Relaxed structures: amorphous SiO2/HfO2 with an oxide layer of 50% B and 50% Be

Each slab has the added oxide between SiO2 below and HfO2 above. Learned potentials melted, quenched and relaxed it. DFT then relaxed only its middle, for up to 12 steps.

A slab (B4Be4Hf24O106Si24), relaxed in r2SCAN:
162
Lattice="10.5 0 0 0 10.5 0 0 0 28" pbc="T T F"
O 8.869 8.301 5.262
O 10.175 5.834 5.383
O 0.759 0.532 5.519
O 6.502 7.397 5.509
O 6.655 10.052 5.512
O 6.299 2.237 5.649
O 0.396 3.266 5.565
O 8.28 4 5.663
O 0.887 8.255 5.824
Si 10.03 7.358 5.95
Si 7.415 8.677 5.906
Si 9.808 4.388 6.058
O 5.803 4.938 6.061
Si 6.811 3.659 6.255
Si 0.844 1.93 6.37
Si 6.358 0.833 6.493
Si 0.954 9.727 6.505
Si 6.037 6.415 6.704
O 2.39 1.992 6.933
O 4.859 0.7 7.209
O 2.43 9.941 7.173
O 4.779 7.23 7.346
O 7.738 0.859 7.392
O 9.678 7.114 7.513
O 7.6 8.695 7.549
O 10.159 9.803 7.527
Si 3.263 0.778 7.644
O 10.222 1.77 7.57
O 9.866 4.404 7.673
O 6.827 3.411 7.852
O 7.197 6.24 7.863
Si 9.21 0.554 8.039
Si 8.287 7.394 8.281
O 2.878 5.903 8.414
O 4.265 3.652 8.671
Si 3.914 7.117 8.689
O 1.606 3.746 8.955
Si 5.834 3.383 9.114
Si 0.046 4.178 9.124
O 3.068 0.936 9.249
Si 2.99 4.495 9.202
O 3.079 8.364 9.268
O 8.849 0.316 9.593
O 5.77 1.923 9.791
O 8.662 7.463 9.826
O 10.453 5.546 9.945
O 4.937 6.66 9.871
O 9.958 3.06 10.149
O 6.513 4.31 10.283
O 0.777 7.879 10.546
Si 9.979 6.909 10.641
Si 2.307 8.323 10.715
Si 2.723 0.827 10.827
O 3.292 4.818 10.785
Si 8.451 0.223 11.17
Si 4.214 6.106 11.217
O 2.239 9.843 11.231
O 1.568 1.89 11.291
Si 5.631 1.555 11.36
Si 0.024 2.39 11.529
O 6.905 0.597 11.59
O 4.132 1.006 11.644
O 3.193 7.301 11.671
O 8.706 9.299 11.81
O 9.493 1.22 11.888
Si 6.392 4.318 11.908
O 5.396 5.59 12.203
O 9.566 6.723 12.174
O 5.697 2.89 12.331
O 10.296 3.385 12.83
O 7.774 4.315 12.754
Hf 8.962 8.16 13.384
Si 8.886 3.517 13.699
O 1.516 0.514 13.929
O 2.001 8.621 13.91
B 1.144 9.741 13.994
O 7.162 7.971 14.092
Be 2.889 1.036 14.307
O 8.336 2.184 14.448
O 10.385 9.281 14.373
O 3.153 2.599 14.55
O 2.578 5.899 14.601
B 3.955 6.179 14.584
O 4.407 7.479 14.587
O 4.855 5.154 14.712
Be 3.368 8.756 14.746
O 3.888 10.299 14.657
O 9.695 6.88 14.899
O 9.158 4.375 15.058
Hf 5.112 3.27 15.449
Be 8.773 5.791 15.408
Hf 1.032 7.465 15.438
B 4.956 0.066 15.487
O 5.432 1.324 15.51
Hf 2.039 4.009 15.469
Hf 6.277 7.591 15.751
O 0.588 2.776 16.078
O 7.479 6.039 16.24
O 2.737 8.455 16.239
O 5.427 9.536 16.303
Hf 8.499 2.527 16.468
O 6.742 3.654 16.516
O 0.988 5.59 16.49
B 0.659 1.564 16.695
O 3.622 3.919 16.703
O 7.739 8.48 16.938
O 1.694 0.795 17.068
O 9.921 1.056 17.116
O 0.179 8.203 17.218
O 7.369 1.199 17.377
O 4.901 6.744 17.412
Be 9.065 7.953 17.706
Hf 3.74 8.407 17.936
Hf 7.418 5.096 18.08
Hf 7.161 9.987 18.142
O 8.832 3.776 18.222
Hf 0.466 10.04 18.189
Hf 3.817 5.191 18.33
O 9.118 6.483 18.334
Hf 0.663 5.975 18.429
O 2.506 6.829 18.503
O 1.956 4.344 18.767
O 5.601 4.359 18.791
O 5.456 9.181 18.806
O 2.169 9.335 18.826
O 9.066 9.317 18.778
O 0.32 0.033 20.394
O 3.824 0.028 20.393
O 7.328 0.032 20.398
O 0.324 5.283 20.406
O 3.826 5.278 20.403
O 7.331 5.281 20.402
O 0.327 2.756 20.602
O 3.823 2.752 20.592
O 7.328 2.755 20.597
O 0.328 8.003 20.594
O 3.829 8.001 20.588
O 7.332 8.004 20.591
Hf 2.076 3.87 20.889
Hf 5.576 3.869 20.883
Hf 9.078 3.872 20.89
Hf 2.078 9.118 20.873
Hf 5.58 9.119 20.877
Hf 9.079 9.123 20.88
Hf 0.325 1.28 21.984
Hf 3.824 1.281 21.979
Hf 7.326 1.283 21.984
Hf 0.328 6.537 21.989
Hf 3.829 6.535 21.983
Hf 7.33 6.535 21.984
O 2.074 10.487 22.345
O 5.575 10.488 22.35
O 2.078 2.429 22.416
O 5.572 2.429 22.407
O 9.075 2.432 22.416
O 2.078 5.242 22.36
O 5.581 5.239 22.354
O 9.077 5.242 22.364
O 2.081 7.684 22.407
O 5.579 7.681 22.405
O 9.079 7.686 22.412
O 9.076 10.49 22.354

A slab (B4Be4Hf24O106Si24), relaxed in r2SCAN:
162
Lattice="10.5 0 0 0 10.5 0 0 0 28" pbc="T T F"
O 4.819 0.511 5.165
O 2.461 5.691 5.329
O 5.513 8.206 5.317
O 1.726 8.403 5.432
O 7.354 10.024 5.433
O 10.147 10.12 5.406
O 2.208 0.648 5.493
O 3.628 3.132 5.52
O 5.112 5.533 5.506
O 7.657 6.452 5.471
O 10.402 6.494 5.699
Si 3.611 1.467 5.842
Si 5.764 9.775 5.761
Si 3.704 4.766 5.932
Si 6.106 6.777 5.909
Si 1.202 9.896 5.912
Si 1.471 6.856 5.967
Si 8.765 9.824 6.25
Si 8.962 6.721 6.441
O 8.879 8.307 6.846
O 8.666 0.412 7.44
O 3.866 1.414 7.442
O 5.441 9.821 7.368
O 6.324 6.992 7.515
O 1.096 9.805 7.516
O 8.414 3.063 7.587
O 3.632 4.993 7.553
O 1.766 6.825 7.576
O 8.94 5.704 7.721
Si 7.987 1.631 8.237
Si 5.03 0.634 8.259
O 6.371 1.542 8.309
Si 3.048 6.274 8.397
Si 8.961 4.293 8.517
Si 5.565 8.048 8.477
O 4.09 7.516 8.596
O 0.04 3.918 8.878
Si 1.1 10.152 9.148
O 1.109 1.3 9.25
O 7.739 4.454 9.56
O 4.608 0.141 9.671
O 8.508 1.507 9.733
O 2.351 9.195 9.651
O 6.191 8.544 9.832
Si 0.806 2.808 9.902
O 2.544 6.334 9.929
O 10.419 9.616 10.142
O 2.289 3.426 10.212
O 5.105 3.62 10.258
Si 2.561 7.861 10.616
Si 6.633 4.084 10.707
Be 4.5 0.597 11.118
O 10.244 2.718 11.14
Si 3.687 3.267 11.084
Si 8.751 2.006 11.272
O 4.035 7.995 11.301
O 6.321 5.489 11.41
Si 5.513 8.61 11.389
O 3.812 1.779 11.606
O 7.46 3.005 11.599
O 1.312 7.882 11.608
Si 0.265 9.186 11.723
O 5.316 10.109 12.096
O 8.745 0.832 12.295
O 6.607 7.887 12.269
O 3.621 4.245 12.401
O 1.005 10.354 12.513
Si 6.951 6.335 12.631
O 9.592 8.535 12.604
O 8.48 6.025 12.844
B 3.283 3.727 13.62
Be 8.433 0.314 13.685
Be 0.602 0.138 13.928
O 2.175 2.986 13.891
O 6.066 6 13.934
Hf 9.891 7.024 13.874
Si 5.503 10.336 13.855
O 6.999 0.181 14.156
O 0.053 5.01 14.17
O 4.414 0.906 14.356
O 5.02 8.907 14.455
O 9.681 0.191 14.648
O 1.276 7.361 14.569
O 4.153 3.756 14.724
B 10.272 3.895 14.657
O 1.532 0.521 15.118
O 9.899 2.835 15.229
Hf 2.976 1.83 15.315
O 8.85 7.53 15.423
Hf 5.489 5.093 15.48
O 3.737 6.422 15.489
Si 2.192 6.962 15.799
O 7.575 5.169 16.093
Hf 4.741 8.216 16.23
Hf 10.335 1.033 16.338
O 2.698 8.336 16.588
O 5.972 3.414 16.812
O 1.44 6.011 16.874
O 6.658 8.708 16.918
O 1.446 2.264 16.958
O 5.685 6.408 17.057
Hf 7.994 7.028 17.069
O 4 2.185 17.214
B 4.816 3.252 17.493
O 4.409 9.925 17.537
O 9.017 10.156 17.505
O 8.817 2.091 17.559
Hf 7.918 3.9 17.614
O 0.732 9.787 17.566
B 10.001 9.213 17.766
O 9.227 5.397 17.986
O 9.72 7.901 18.031
Be 8.224 0.806 18.184
O 4.238 4.189 18.336
Hf 2.617 9.312 18.451
Hf 2.494 2.633 18.578
Hf 0.536 6.075 18.598
Hf 5.999 9.354 18.685
O 4.369 7.861 18.834
Hf 5.192 6.041 19.031
O 6.992 0.565 19.052
O 2.21 0.735 19.145
O 1.515 4.32 19.132
O 6.804 4.545 19.105
O 6.894 7.516 19.153
O 1.678 7.673 19.173
O 3.288 2.488 20.771
O 8.541 2.488 20.789
O 3.284 5.987 20.77
O 8.536 5.992 20.788
O 3.29 9.501 20.772
O 8.545 9.498 20.789
O 0.759 2.488 20.975
O 6.015 2.49 20.981
O 0.756 5.987 20.972
O 6.011 5.992 20.975
O 0.762 9.49 20.977
O 6.016 9.493 20.98
Hf 1.876 0.74 21.257
Hf 7.13 0.741 21.274
Hf 1.872 4.238 21.255
Hf 7.126 4.241 21.271
Hf 1.871 7.739 21.253
Hf 7.126 7.741 21.272
Hf 4.536 2.49 22.362
Hf 9.793 2.486 22.372
Hf 4.534 5.989 22.359
Hf 9.79 5.986 22.371
Hf 4.538 9.493 22.36
Hf 9.795 9.488 22.372
O 3.245 0.745 22.733
O 3.241 4.241 22.728
O 8.495 4.239 22.745
O 3.242 7.742 22.722
O 8.496 7.741 22.745
O 0.442 0.737 22.792
O 5.685 0.74 22.794
O 8.499 0.74 22.75
O 0.438 4.237 22.79
O 5.681 4.243 22.789
O 0.438 7.734 22.787
O 5.681 7.74 22.791

A slab (B4Be4Hf24O106Si24), relaxed in r2SCAN:
162
Lattice="10.5 0 0 0 10.5 0 0 0 28" pbc="T T F"
O 3.032 5.545 5.176
O 1.016 7.548 5.21
O 3.666 2.724 5.252
O 10.329 9.98 5.401
O 8.821 7.913 5.477
O 4.324 0.111 5.637
O 6.169 8.656 5.601
O 1.853 0.997 5.783
O 6.963 6.157 5.84
O 3.54 8.05 5.838
O 9.912 2.078 5.897
Si 3.625 4.202 5.942
Si 2.386 6.914 5.857
Si 10.304 8.427 5.879
Si 3.38 1.358 6.104
Si 7.364 7.682 6.144
Si 0.332 0.782 6.219
Si 4.714 9.126 6.182
O 7.902 3.769 6.329
O 5.187 4.408 6.309
O 10.488 4.592 6.621
Si 6.7 4.818 6.686
Si 9.413 3.357 6.764
O 2.556 3.998 7.165
O 1.871 6.428 7.341
O 10.494 8.426 7.509
Si 1.29 4.928 7.577
O 3.558 1.579 7.711
O 7.48 7.823 7.744
O 0.295 0.471 7.823
O 4.841 9.188 7.783
O 9.469 2.91 8.325
O 6.757 5.049 8.298
Si 10.331 9.633 8.598
O 4.723 3.605 8.925
Si 3.934 2.219 9.108
O 0.796 4.635 9.087
Si 7.572 8.666 9.132
Si 5.121 9.977 9.194
O 6.715 10.024 9.151
O 8.994 9.358 9.382
Si 5.949 4.402 9.528
O 4.742 0.963 9.717
Si 10.106 3.661 9.651
O 0.979 9.444 9.794
O 2.648 2.532 9.98
O 4.557 9.001 10.329
O 6.675 3.273 10.429
O 5.472 5.673 10.373
O 7.133 7.741 10.367
O 0.177 2.515 10.648
O 9.152 4.606 10.574
Si 1.665 2.169 11.182
Si 6.299 6.706 11.285
Si 1.355 9.603 11.368
O 1.834 0.645 11.639
O 2.613 8.676 11.909
Si 4.245 8.716 11.881
Si 6.438 2.962 12.017
Si 8.566 4.757 12.093
O 7.436 5.93 12.14
O 5.128 7.367 12.217
O 0.036 9.386 12.275
O 6.14 1.423 12.387
O 2.087 3.135 12.4
O 7.894 3.363 12.603
O 5.268 3.869 12.579
O 4.862 9.742 12.966
O 9.656 5.025 13.239
Si 5.49 0.591 13.612
B 10.274 9.761 13.582
B 2.176 3.569 13.652
Be 4.739 4.544 13.753
O 9.29 0.051 13.95
O 3.209 4.413 14.09
O 4.202 1.282 14.343
O 0.726 9.251 14.494
Be 8.322 1.005 14.575
O 6.737 0.358 14.683
O 1.263 3.319 14.65
Hf 9.876 4.24 15.002
O 5.639 5.081 15.005
O 8.67 2.41 15.171
O 0.689 5.728 15.424
O 3.51 6.725 15.678
B 0.825 9.012 15.795
Hf 2.356 4.907 15.945
Hf 3.339 0.97 16.089
B 5.455 4.246 16.107
O 6.793 8.353 16.108
Be 6.577 10.027 16.07
Be 7.787 3.03 16.309
O 2.201 8.959 16.299
O 6.03 3.063 16.39
O 8.389 4.638 16.372
Hf 5.598 6.813 16.403
O 3.149 2.897 16.597
O 4.979 10.407 16.626
O 10.41 8.888 16.783
O 1.427 0.825 16.87
Si 2.957 7.65 16.914
O 4.669 4.824 17.102
O 7.82 10.3 17.171
O 0.911 4.111 17.291
O 4.393 8.011 17.587
O 2.066 6.583 17.748
O 8.116 2.681 17.841
O 6.901 6.476 17.865
Hf 8.037 8.269 17.908
Hf 1.453 2.416 18.193
O 3.455 1.231 18.324
Hf 4.715 2.964 18.358
Hf 8.024 4.736 18.415
O 9.402 6.542 18.376
Hf 0.766 9.957 18.383
Hf 4.66 10.022 18.621
Hf 8.015 0.967 18.744
O 10.329 1.236 18.74
Hf 0.565 5.607 18.715
O 5.98 1.263 18.821
O 2.647 9.297 19.037
O 2.828 3.643 19.127
O 6.273 3.972 19.143
O 6.477 9.044 19.06
O 9.529 9.186 19.109
O 9.845 4.052 19.178
O 1.017 5.19 20.736
O 4.526 5.189 20.732
O 8.023 5.188 20.736
O 1.021 10.442 20.736
O 4.528 10.444 20.731
O 8.031 10.438 20.74
O 1.021 2.665 20.924
O 4.524 2.668 20.925
O 8.022 2.661 20.925
O 1.025 7.917 20.927
O 4.529 7.919 20.916
O 8.031 7.914 20.927
Hf 2.772 3.785 21.218
Hf 6.275 3.785 21.219
Hf 9.77 3.784 21.218
Hf 2.778 9.037 21.214
Hf 6.282 9.037 21.214
Hf 9.778 9.037 21.225
Hf 1.023 1.201 22.317
Hf 4.525 1.202 22.314
Hf 8.024 1.2 22.32
Hf 8.024 6.449 22.318
Hf 1.022 6.451 22.316
Hf 4.525 6.454 22.309
O 2.773 2.353 22.745
O 6.273 2.354 22.749
O 9.772 2.352 22.745
O 2.773 5.165 22.682
O 6.275 5.163 22.688
O 9.772 5.16 22.688
O 2.779 7.604 22.739
O 6.273 7.604 22.739
O 2.78 10.413 22.681
O 6.276 10.413 22.683
O 9.778 10.412 22.697
O 9.775 7.602 22.752

A slab (B4Be4Hf24O106Si24), relaxed in r2SCAN:
162
Lattice="10.5 0 0 0 10.5 0 0 0 28" pbc="T T F"
O 9.397 2.346 5.232
O 8.346 4.826 5.239
O 0.727 4.237 5.266
Si 9.644 3.925 5.634
O 1.41 1.772 5.702
O 10.32 10.194 5.723
O 6.551 6.678 5.846
O 3.377 3.662 5.91
Si 10.37 1.303 6.018
Si 1.814 3.294 6.112
O 2.364 9.515 6.227
Si 7.235 5.285 6.356
O 6.019 4.172 6.501
O 4.699 8.564 6.451
Si 0.819 9.331 6.678
O 4.219 6.012 6.771
Si 5.361 7.169 6.838
Si 4.443 4.417 6.893
O 0.429 7.787 7.006
O 9.6 4.135 7.221
Si 3.451 9.07 7.355
O 9.992 1.498 7.6
O 1.483 3.366 7.71
O 7.773 5.666 7.865
O 2.749 7.837 8.193
O 0.869 9.965 8.178
Si 0.24 4.218 8.34
O 4.112 3.984 8.418
Si 1.226 7.245 8.355
O 5.928 7.349 8.366
O 4.053 10.207 8.358
O 0.948 5.666 8.451
Si 10.428 0.563 8.853
Si 7.278 6.698 9.037
O 8.275 7.943 9.344
O 6.564 9.881 9.344
O 9.105 10.44 9.503
Si 5.051 10.302 9.605
O 10.076 3.941 9.778
O 0.804 7.94 9.764
O 5.036 1.387 9.916
Si 3.579 4.198 9.905
O 0.814 1.23 9.958
Si 7.981 9.41 9.986
O 2.198 3.391 10.093
O 3.318 5.708 10.379
O 7.089 5.961 10.486
Si 1.53 2.196 10.963
O 4.465 9.605 10.971
O 4.544 3.529 11.063
Si 4.367 1.949 11.248
Si 10.312 4.21 11.377
Si 0.855 8.191 11.364
O 2.84 1.503 11.593
O 7.915 9.433 11.593
O 1.066 5.189 11.703
Si 2.52 5.917 11.801
O 10.034 7.335 11.785
O 0.403 2.793 11.966
O 8.844 4.575 11.955
Si 7.508 5.541 12.017
O 2.213 7.476 11.968
O 0.782 9.599 12.126
O 5.09 1.177 12.521
Si 4.735 9.961 12.529
O 6.208 4.826 12.682
B 7.332 9.85 12.776
O 3.496 5.357 12.973
O 7.93 6.734 13.06
O 6.067 9.273 13.05
Si 9.471 7.248 13.286
O 3.449 9.818 13.475
O 7.838 0.287 13.575
Be 0.409 9.535 13.63
Si 4.893 4.834 13.651
Be 4.665 1.731 14.034
O 10.33 6.028 14.004
B 2.651 0.231 14.145
O 9.794 8.572 14.11
O 4.589 3.328 14.268
Be 7.065 1.292 14.414
O 3.091 1.501 14.361
O 7.676 2.716 14.537
O 1.454 10.293 14.7
B 10.3 5.006 14.85
O 5.231 5.762 14.916
O 5.622 0.945 14.998
B 7.86 3.709 15.339
O 9.001 4.593 15.309
Be 3.533 2.868 15.462
O 0.87 4.52 15.506
O 7.085 4.139 16.46
O 3.446 4.216 16.521
O 3.597 1.771 16.711
O 3.511 9.694 16.747
O 10.458 1.491 16.793
O 3.445 6.794 16.832
O 7.046 9.543 16.766
O 10.426 9.45 16.802
Hf 1.635 0.102 16.898
Hf 5.305 0.306 16.916
Hf 5.167 5.605 16.859
O 10.431 6.54 16.915
O 6.975 6.728 16.895
O 7.169 1.502 16.961
Hf 1.823 5.532 16.993
Hf 8.755 0.124 17.218
Hf 8.616 5.629 17.165
Hf 3.533 2.935 18.302
Hf 7.002 2.879 18.302
O 1.629 4.024 18.317
O 8.898 3.98 18.274
O 5.299 4.073 18.309
Hf 0.009 8.076 18.336
Hf 3.522 8.232 18.302
Hf 6.918 8.197 18.338
Hf 0.051 2.7 18.356
O 1.723 9.263 18.474
O 5.246 9.338 18.525
O 1.795 1.472 18.698
O 5.24 1.555 18.713
O 5.212 6.803 18.736
O 8.739 9.249 18.665
O 8.827 1.465 18.831
O 1.733 6.748 18.766
O 8.727 6.754 18.831
O 0.001 2.655 20.433
O 3.507 2.651 20.43
O 7.007 2.652 20.431
O 0 7.906 20.445
O 3.506 7.902 20.442
O 7.008 7.904 20.444
O 0.008 0.126 20.631
O 3.508 0.124 20.628
O 7.01 0.124 20.631
O 0.009 5.379 20.638
O 3.509 5.377 20.634
O 7.011 5.377 20.636
Hf 1.758 1.24 20.914
Hf 5.26 1.239 20.914
Hf 8.758 1.242 20.916
Hf 1.759 6.492 20.928
Hf 5.261 6.491 20.927
Hf 8.759 6.495 20.931
Hf 0.009 3.903 22.02
Hf 3.509 3.902 22.017
Hf 7.01 3.901 22.019
Hf 0.008 9.159 22.026
Hf 3.509 9.157 22.023
Hf 7.009 9.157 22.025
O 1.758 2.609 22.384
O 5.259 2.608 22.386
O 8.757 2.609 22.391
O 5.259 5.048 22.449
O 1.756 7.863 22.398
O 5.258 7.862 22.399
O 8.756 7.863 22.406
O 1.76 10.305 22.445
O 5.258 10.304 22.445
O 8.759 10.306 22.448
O 1.762 5.05 22.45
O 8.761 5.05 22.452

A slab (B4Be4Hf24O106Si24), relaxed in r2SCAN:
162
Lattice="10.5 0 0 0 10.5 0 0 0 28" pbc="T T F"
O 9.19 0.723 5.14
O 6.332 1.3 5.119
O 3.861 0.31 5.283
O 1.359 10.039 5.366
O 3.289 8.157 5.546
O 3.444 5.372 5.699
Si 7.74 1.018 5.894
Si 2.856 9.693 5.928
Si 10.483 0.13 6.011
Si 4.929 1.329 5.973
O 4.402 2.863 6.053
Si 3.821 6.833 6.325
O 5.456 6.79 6.342
Si 3.469 4.04 6.648
O 7.414 4.981 6.612
O 1.947 3.514 6.698
O 8.003 7.577 6.708
O 7.447 10.14 6.675
O 9.841 3.925 6.846
O 0.426 1.409 6.881
O 7.867 2.301 6.88
O 9.927 9.384 6.884
Si 6.879 6.454 7.037
Si 0.567 2.962 7.272
Si 8.284 3.799 7.308
Si 8.409 9.022 7.313
O 5.157 0.792 7.506
O 3.045 9.826 7.559
O 3.082 6.84 7.803
O 3.98 4.497 8.153
O 5.314 8.679 8.327
Si 4.472 10.071 8.332
O 6.716 6.516 8.656
O 0.556 2.949 8.89
O 8.104 3.951 8.9
O 8.279 9.181 8.905
Si 3.492 5.805 8.995
Si 5.735 7.559 9.428
O 2.185 1.171 9.815
O 4.5 6.662 9.936
O 4.41 10.485 9.877
O 2.435 5.238 10.079
Si 0.982 2.149 10.201
O 4.365 2.672 10.199
Si 7.679 4.101 10.449
Si 3.665 1.288 10.471
Si 7.955 8.983 10.496
O 6.46 8.352 10.628
O 10.281 1.26 10.819
O 6.193 4.416 10.846
O 8.587 5.298 11.054
O 8.059 2.656 11.154
Be 4.958 3.676 11.151
O 8.054 10.445 11.215
O 8.847 7.917 11.329
O 1.471 3.183 11.359
Si 8.837 1.319 11.496
Si 2.489 4.426 11.478
O 3.52 1.175 12.055
Si 8.597 6.502 12.122
O 3.917 4.182 12.269
O 1.938 5.382 12.647
O 9.941 6.207 12.964
O 9.085 1.432 13.17
O 7.428 6.478 13.247
O 1.453 7.859 13.268
O 3.547 9.425 13.288
Si 0.924 6.354 13.435
Si 3.454 0.517 13.481
Si 2.807 8.258 14.11
O 2.087 0.981 14.211
B 8.942 2.223 14.163
O 3.747 6.932 14.217
O 4.757 1.048 14.308
Hf 3.508 5.004 14.42
O 2.494 3.25 14.936
O 1.26 5.733 14.891
B 5.602 0.229 14.99
O 6.951 0.553 14.964
B 1.872 2.011 15.069
O 8.883 3.056 15.088
O 5.492 4.79 15.064
Hf 7.227 6.271 15.226
O 8.123 8.661 15.17
O 2.306 8.808 15.511
O 9.226 6.431 15.65
Be 9.377 7.972 15.708
O 5.196 9.664 15.713
Si 7.85 10.074 15.898
Be 0.191 5.792 16.028
O 1.129 1.887 16.201
O 9.202 0.472 16.295
O 10.348 8.93 16.43
O 3.493 4.854 16.688
O 7.414 4.828 16.775
Hf 5.443 3.813 16.908
O 6.539 7.244 16.855
B 10.144 10.187 16.939
O 0.122 4.349 16.974
O 3.913 2.389 17.19
O 6.993 2.358 17.178
Hf 2.056 3.418 17.205
O 0.758 6.743 17.152
Hf 8.827 3.363 17.294
O 3.652 7.463 17.275
Hf 1.769 8.557 17.359
O 7.267 9.872 17.411
Hf 5.183 8.797 17.525
O 3.222 9.896 17.874
O 0.351 10.418 18.078
O 5.419 4.973 18.508
Hf 3.594 6.047 18.621
Hf 7.236 6.221 18.581
Hf 7.041 0.998 18.684
Hf 3.761 1.065 18.706
O 8.828 4.711 18.813
O 1.973 4.77 18.831
Hf 0.12 5.834 18.756
O 9.124 1.941 18.885
O 5.414 10.298 18.9
O 1.805 2.009 18.984
Be 0.296 1.15 19.088
O 8.951 7.253 19.065
O 5.488 2.239 19.205
O 1.938 7.436 19.196
O 5.535 7.46 19.165
O 0.215 1.005 20.767
O 3.711 1.005 20.768
O 7.214 1.005 20.768
O 0.215 6.256 20.771
O 3.712 6.255 20.772
O 7.211 6.257 20.772
O 0.212 3.526 20.96
O 3.713 3.527 20.964
O 7.213 3.527 20.962
O 0.213 8.776 20.962
O 3.716 8.779 20.961
O 7.212 8.777 20.965
Hf 1.962 2.409 21.252
Hf 5.463 2.41 21.253
Hf 8.963 2.409 21.252
Hf 1.964 7.659 21.255
Hf 5.462 7.658 21.258
Hf 8.963 7.659 21.256
Hf 0.214 10.244 22.348
Hf 3.714 10.244 22.35
Hf 0.213 4.992 22.35
Hf 3.712 4.993 22.353
Hf 7.213 4.993 22.351
Hf 7.214 10.242 22.351
O 1.962 1.033 22.725
O 5.464 1.027 22.72
O 8.963 1.029 22.721
O 1.963 6.283 22.728
O 5.46 6.278 22.727
O 8.963 6.28 22.725
O 1.96 3.841 22.779
O 5.464 3.838 22.782
O 8.963 3.839 22.779
O 1.964 9.093 22.778
O 5.462 9.087 22.787
O 8.964 9.089 22.783

A slab (B4Be4Hf24O106Si24), relaxed in r2SCAN:
162
Lattice="10.5 0 0 0 10.5 0 0 0 28" pbc="T T F"
O 3.067 4.83 5.208
O 5.625 4.54 5.328
O 4.667 7.1 5.277
O 2.52 8.545 5.404
O 5.421 1.825 5.589
O 1.335 2.779 5.618
Si 4.436 5.567 5.722
O 0.04 7.7 5.738
O 4.965 9.688 5.721
O 0.708 10.421 5.661
O 9.241 5.176 5.849
Si 4.02 8.399 6.013
O 3.071 0.876 6.11
O 7.597 3.036 6.087
Si 1.106 8.886 6.121
Si 1.522 1.25 6.224
Si 5.995 3.208 6.193
Si 2.011 4.146 6.25
Si 4.64 0.647 6.355
Si 10.241 6.297 6.516
O 1.077 5.396 6.704
Si 8.636 4.002 6.818
O 4.352 5.691 7.343
O 9.753 3.099 7.559
O 2.792 3.655 7.604
O 3.855 8.33 7.642
O 5.402 3.393 7.718
O 1.316 8.785 7.748
O 1.115 1.322 7.769
O 5.012 0.699 7.939
O 9.558 6.74 7.936
O 7.817 4.798 7.974
Si 4.153 4.334 8.202
Si 10.461 2.067 8.577
Si 2.661 8.774 8.665
Si 8.626 5.834 8.904
O 9.322 1.029 9.114
Si 4.388 0.507 9.428
O 2.993 10.164 9.358
O 7.73 6.958 9.644
O 3.896 4.916 9.681
O 2.668 7.491 9.748
O 0.656 2.755 9.844
O 9.378 4.998 10.079
O 5.236 7.18 10.073
O 3.972 1.868 10.239
Si 3.874 6.415 10.31
O 5.401 10.134 10.332
Si 8.676 0.855 10.588
O 7.184 1.504 10.802
Si 6.655 6.888 10.851
Be 1.533 7.515 10.965
O 8.119 9.859 11.011
O 0.976 6.156 11.073
Si 6.633 0.017 11.316
O 6.639 5.322 11.315
Si 0.469 2.41 11.421
Si 10.23 5.263 11.441
O 9.75 1.391 11.659
Si 3.31 2.195 11.697
O 1.464 8.834 11.652
O 1.81 1.597 11.869
O 3.556 6.297 11.903
O 3.089 3.755 11.957
O 0.149 3.83 12.106
O 6.772 7.844 12.109
B 6.587 4.794 12.578
O 9.347 6.036 12.583
O 6.023 0.005 12.825
O 6.28 3.51 12.772
O 4.204 1.529 12.885
Si 3.128 5.064 12.894
B 4.705 0.248 13.082
Hf 1.688 9.289 13.467
O 3.871 9.766 13.53
Be 6.787 7.36 13.583
O 6.715 5.668 13.685
O 1.877 5.47 13.808
Be 5.371 3.479 13.948
O 4.279 4.707 13.98
Si 9.527 6.834 13.958
O 0.357 7.805 14.04
O 0.59 0.248 14.16
Be 4.185 8.438 14.38
O 8.215 7.63 14.465
O 5.433 7.594 14.552
O 2.729 8.066 14.787
O 8.568 0.271 15.038
O 9.879 6.002 15.337
Si 10.147 0.424 15.435
O 5.732 3.475 15.441
Hf 5.464 5.73 15.369
Hf 1.554 6.507 15.439
B 7.587 10.39 15.887
O 10.408 1.807 16.218
O 3.744 6.312 16.425
O 7.442 9.094 16.371
O 10.464 9.75 16.543
O 3.905 0.632 16.563
O 6.787 0.735 16.621
O 1.513 4.776 16.608
Hf 8.656 7.381 16.648
O 7.116 6.009 16.652
Hf 5.158 2.228 16.892
O 3.462 3.344 17.118
B 2.235 3.787 17.322
O 0.216 7.205 17.297
Hf 10.342 2.031 18.139
O 9.238 3.707 18.113
O 2.371 8.591 18.115
O 6.26 3.202 18.163
O 5.094 8.742 18.184
Hf 3.544 10.263 18.231
Hf 0.231 5.227 18.296
Hf 3.786 7.015 18.271
Hf 6.904 9.857 18.303
O 1.409 3.382 18.384
Hf 7.22 4.811 18.378
O 8.738 8.638 18.373
Hf 0.29 9.13 18.373
O 1.566 0.549 18.694
O 5.357 0.742 18.811
O 8.941 0.758 18.798
O 5.471 6.005 18.82
O 8.884 6.084 18.753
O 2.019 6.093 18.886
O 0.139 4.737 20.449
O 3.636 4.735 20.45
O 7.136 4.736 20.448
O 0.138 9.987 20.447
O 3.636 9.985 20.448
O 7.138 9.986 20.445
O 0.139 2.014 20.641
O 3.639 2.013 20.642
O 7.138 2.013 20.641
O 0.139 7.263 20.642
O 3.638 7.262 20.645
O 7.139 7.262 20.641
Hf 1.888 0.9 20.932
Hf 5.387 0.9 20.931
Hf 8.888 0.9 20.93
Hf 1.887 6.149 20.934
Hf 5.388 6.149 20.933
Hf 8.889 6.149 20.932
Hf 0.139 3.485 22.031
Hf 3.638 3.484 22.033
Hf 7.138 3.485 22.032
Hf 0.138 8.736 22.032
Hf 3.639 8.735 22.032
Hf 7.139 8.735 22.029
O 1.885 4.78 22.408
O 5.388 4.781 22.407
O 8.888 4.778 22.405
O 1.886 10.03 22.405
O 5.389 10.031 22.404
O 8.886 10.029 22.402
O 1.889 2.338 22.456
O 5.388 2.339 22.456
O 8.887 2.338 22.455
O 1.888 7.589 22.457
O 5.39 7.59 22.455
O 8.888 7.588 22.457
